Relaxed crystal structures

NdAu2In (Fm-3m), relaxed in r2SCAN+rVV10:
{"group": "Fm-3m", "cell": {"a": 7.052}, "sites": [["Nd", "4a", 0, 0, 0], ["In", "4b", 0.5, 0.5, 0.5], ["Au", "8c", 0.25, 0.25, 0.25]]}

NdCuSb2 (P4/nmm), relaxed in r2SCAN+rVV10:
{"group": "P4/nmm", "origin": 2, "cell": {"a": 4.309, "c": 10.254}, "sites": [["Nd", "2c", 0.25, 0.25, 0.2487], ["Cu", "2b", 0.75, 0.25, 0.5], ["Sb", "2a", 0.75, 0.25, 0], ["Sb", "2c", 0.25, 0.25, 0.6498]]}

NdAuBi2 (P4/nmm), relaxed in r2SCAN+rVV10:
{"group": "P4/nmm", "origin": 2, "cell": {"a": 4.612, "c": 10.067}, "sites": [["Nd", "2c", 0.25, 0.25, 0.2636], ["Au", "2b", 0.75, 0.25, 0.5], ["Bi", "2a", 0.75, 0.25, 0], ["Bi", "2c", 0.25, 0.25, 0.6859]]}

NdZnSb2 (P4/nmm), relaxed in r2SCAN+rVV10:
{"group": "P4/nmm", "origin": 2, "cell": {"a": 4.44, "c": 10.299}, "sites": [["Nd", "2c", 0.25, 0.25, 0.2296], ["Zn", "2b", 0.75, 0.25, 0.5], ["Sb", "2a", 0.75, 0.25, 0], ["Sb", "2c", 0.25, 0.25, 0.6598]]}

NdPdSb2 (P4/nmm), relaxed in r2SCAN+rVV10:
{"group": "P4/nmm", "origin": 2, "cell": {"a": 4.457, "c": 9.901}, "sites": [["Nd", "2c", 0.25, 0.25, 0.2513], ["Pd", "2b", 0.75, 0.25, 0.5], ["Sb", "2a", 0.75, 0.25, 0], ["Sb", "2c", 0.25, 0.25, 0.6507]]}

LiNdSb2 (P4/nmm), relaxed in PBE:
{"group": "P4/nmm", "origin": 2, "cell": {"a": 4.344, "c": 10.906}, "sites": [["Nd", "2c", 0.25, 0.25, 0.2352], ["Li", "2b", 0.75, 0.25, 0.5], ["Sb", "2a", 0.75, 0.25, 0], ["Sb", "2c", 0.25, 0.25, 0.6627]]}

NdPd2Au (P4/mmm), relaxed in r2SCAN:
{"group": "P4/mmm", "cell": {"a": 4.289, "c": 4.105}, "sites": [["Nd", "1a", 0, 0, 0], ["Au", "1c", 0.5, 0.5, 0], ["Pd", "2e", 0, 0.5, 0.5]]}

NdPd2Pt (P4/mmm), relaxed in r2SCAN:
{"group": "P4/mmm", "cell": {"a": 4.182, "c": 4.145}, "sites": [["Nd", "1a", 0, 0, 0], ["Pt", "1c", 0.5, 0.5, 0], ["Pd", "2e", 0, 0.5, 0.5]]}

NdSnSb2 (Cmcm), no spin, relaxed in r2SCAN+rVV10:
{"group": "Cmcm", "cell": {"a": 4.229, "b": 25.846, "c": 4.533}, "sites": [["Nd", "4c", 0, 0.3452, 0.25], ["Sn", "4c", 0, 0.5358, 0.25], ["Sb", "4c", 0, 0.1141, 0.25], ["Sb", "4c", 0, 0.7487, 0.25]]}

NdInSb2 (Cmcm), no spin, relaxed in r2SCAN+rVV10:
{"group": "Cmcm", "cell": {"a": 4.249, "b": 25.581, "c": 4.456}, "sites": [["Nd", "4c", 0, 0.3477, 0.25], ["In", "4c", 0, 0.5334, 0.25], ["Sb", "4c", 0, 0.1092, 0.25], ["Sb", "4c", 0, 0.7492, 0.25]]}

NdTlSb2 (Cmcm), no spin, relaxed in r2SCAN+rVV10:
{"group": "Cmcm", "cell": {"a": 4.239, "b": 26.895, "c": 4.438}, "sites": [["Nd", "4c", 0, 0.3435, 0.25], ["Tl", "4c", 0, 0.5369, 0.25], ["Sb", "4c", 0, 0.1154, 0.25], ["Sb", "4c", 0, 0.7492, 0.25]]}

NdInSb2 (Cmcm), relaxed in r2SCAN+rVV10:
{"group": "Cmcm", "cell": {"a": 4.249, "b": 25.582, "c": 4.456}, "sites": [["Nd", "4c", 0, 0.3477, 0.25], ["In", "4c", 0, 0.5334, 0.25], ["Sb", "4c", 0, 0.1092, 0.25], ["Sb", "4c", 0, 0.7492, 0.25]]}

NdPt2Pb (P63/mmc), relaxed in r2SCAN:
{"group": "P6_3/mmc", "cell": {"a": 4.71, "c": 9.194}, "sites": [["Nd", "2c", "1/3", "2/3", 0.25], ["Pb", "2a", 0, 0, 0], ["Pt", "4f", "1/3", "2/3", 0.5941]]}

NdTlSb2 (Pmmn), no spin, relaxed in r2SCAN+rVV10:
{"group": "Pmmn", "origin": 2, "cell": {"a": 4.349, "b": 4.229, "c": 13.511}, "sites": [["Nd", "2a", 0.25, 0.25, 0.1893], ["Sb", "2a", 0.25, 0.25, 0.7268], ["Sb", "2b", 0.25, 0.75, -0.0017], ["Tl", "2b", 0.25, 0.75, 0.558]]}

NdPbSb2 (Pmmn), no spin, relaxed in r2SCAN+rVV10:
{"group": "Pmmn", "origin": 2, "cell": {"a": 4.28, "b": 4.32, "c": 13.352}, "sites": [["Nd", "2a", 0.25, 0.25, 0.1894], ["Pb", "2b", 0.25, 0.75, 0.4345], ["Sb", "2a", 0.25, 0.25, 0.7279], ["Sb", "2b", 0.25, 0.75, 0.0007]]}

NdPbSb2 (Pmmn), relaxed in r2SCAN+rVV10:
{"group": "Pmmn", "origin": 2, "cell": {"a": 4.28, "b": 4.32, "c": 13.352}, "sites": [["Nd", "2a", 0.25, 0.25, 0.1894], ["Pb", "2b", 0.25, 0.75, 0.4345], ["Sb", "2a", 0.25, 0.25, 0.7279], ["Sb", "2b", 0.25, 0.75, 0.0007]]}
